Relaxed crystal structures

BaThBr6 (R-3), relaxed in r2SCAN+rVV10:
{"group": "R-3", "cell": {"a": 7.232, "c": 20.388}, "sites": [["Th", "3a", 0, 0, 0], ["Ba", "3b", 0, 0, 0.5], ["Br", "18f", 0.3413, 0.2998, 0.0795]]}

RaThBr6 (Pc), relaxed in r2SCAN+rVV10:
{"group": "Pn", "cell": {"a": 7.253, "b": 8.165, "c": 10.702, "beta": 87.82}, "sites": [["Ra", "2a", 0.985, 0.8733, 0.25], ["Th", "2a", 0.5199, 0.7018, 0.0045], ["Br", "2a", 0.4026, 0.7079, 0.2615], ["Br", "2a", 0.6502, 0.748, 0.7554], ["Br", "2a", 0.6781, 0.0226, 0.0472], ["Br", "2a", 0.3387, 0.4069, 0.9544], ["Br", "2a", 0.8479, 0.5541, 0.0771], ["Br", "2a", 0.1982, 0.8941, 0.9481]]}

RaThBr6 (C2/c), relaxed in r2SCAN:
{"group": "C2/c", "cell": {"a": 11.753, "b": 9.242, "c": 11.786, "beta": 90.35}, "sites": [["Ra", "4e", 0, 0.9771, 0.25], ["Th", "4c", 0.25, 0.25, 0], ["Br", "8f", 0.6701, 0.7829, 0.226], ["Br", "8f", 0.8343, 0.0406, 0.0022], ["Br", "8f", 0.9621, 0.6691, 0.0937]]}

BaThBr6 (C2/c), relaxed in r2SCAN+rVV10:
{"group": "C2/c", "cell": {"a": 11.238, "b": 8.924, "c": 11.624, "beta": 91.18}, "sites": [["Ba", "4e", 0, 0.9742, 0.25], ["Th", "4c", 0.25, 0.25, 0], ["Br", "8f", 0.6711, 0.7858, 0.2293], ["Br", "8f", 0.8355, 0.0494, 0.0039], ["Br", "8f", 0.9706, 0.6622, 0.0968]]}

PbThBr6 (R-3), relaxed in r2SCAN+rVV10:
{"group": "R-3", "cell": {"a": 7.063, "c": 19.794}, "sites": [["Th", "3a", 0, 0, 0], ["Pb", "3b", 0, 0, 0.5], ["Br", "18f", 0.3433, 0.3172, 0.0817]]}

RaThBr6 (Cmme), relaxed in r2SCAN+rVV10:
{"group": "Cmme", "cell": {"a": 10.067, "b": 16.035, "c": 6.708}, "sites": [["Th", "4a", 0.25, 0, 0], ["Ra", "4g", 0, 0.25, 0.3936], ["Br", "8m", 0, 0.0533, 0.2226], ["Br", "16o", 0.3169, 0.1397, 0.2531]]}

RaThBr6 (Cmme), relaxed in r2SCAN+rVV10:
{"group": "Cmme", "cell": {"a": 9.958, "b": 16.355, "c": 6.712}, "sites": [["Th", "4a", 0.25, 0, 0], ["Ra", "4g", 0, 0.25, 0.1], ["Br", "8m", 0, 0.0506, 0.2313], ["Br", "16o", 0.3173, 0.1401, 0.2465]]}

RaThBr6 (C2/m), relaxed in r2SCAN+rVV10:
{"group": "C2/m", "cell": {"a": 10, "b": 16.324, "c": 7.202, "beta": 112.97}, "sites": [["Th", "4g", 0, 0.2499, 0], ["Ra", "4i", 0.7698, 0, 0.0855], ["Br", "8j", 0.8156, 0.2001, 0.231], ["Br", "8j", 0.1345, 0.1092, 0.2557], ["Br", "8j", 0.5092, 0.1107, 0.2526]]}

BaThBr6 (C2/m), relaxed in r2SCAN+rVV10:
{"group": "C2/m", "cell": {"a": 10.052, "b": 16.098, "c": 7.28, "beta": 113.73}, "sites": [["Ba", "4i", 0.764, 0, 0.0611], ["Th", "4g", 0, 0.2498, 0], ["Br", "8j", 0.8163, 0.195, 0.2248], ["Br", "8j", 0.1398, 0.1097, 0.2555], ["Br", "8j", 0.5104, 0.1105, 0.2535]]}

RaThBr6 (P-1), relaxed in r2SCAN+rVV10:
{"group": "P-1", "cell": {"a": 6.685, "b": 9.236, "c": 10.172, "alpha": 62.91, "beta": 79.15, "gamma": 69.01}, "sites": [["Ra", "2i", 0.0889, 0.2335, 0.2437], ["Th", "2i", 0.0274, 0.2448, 0.749], ["Br", "2i", 0.2015, 0.805, 0.4399], ["Br", "2i", 0.2249, 0.5975, 0.0521], ["Br", "2i", 0.2286, 0.9945, 0.055], ["Br", "2i", 0.2387, 0.3943, 0.4367], ["Br", "2i", 0.3101, 0.3925, 0.7824], ["Br", "2i", 0.3434, 0.9538, 0.7088]]}
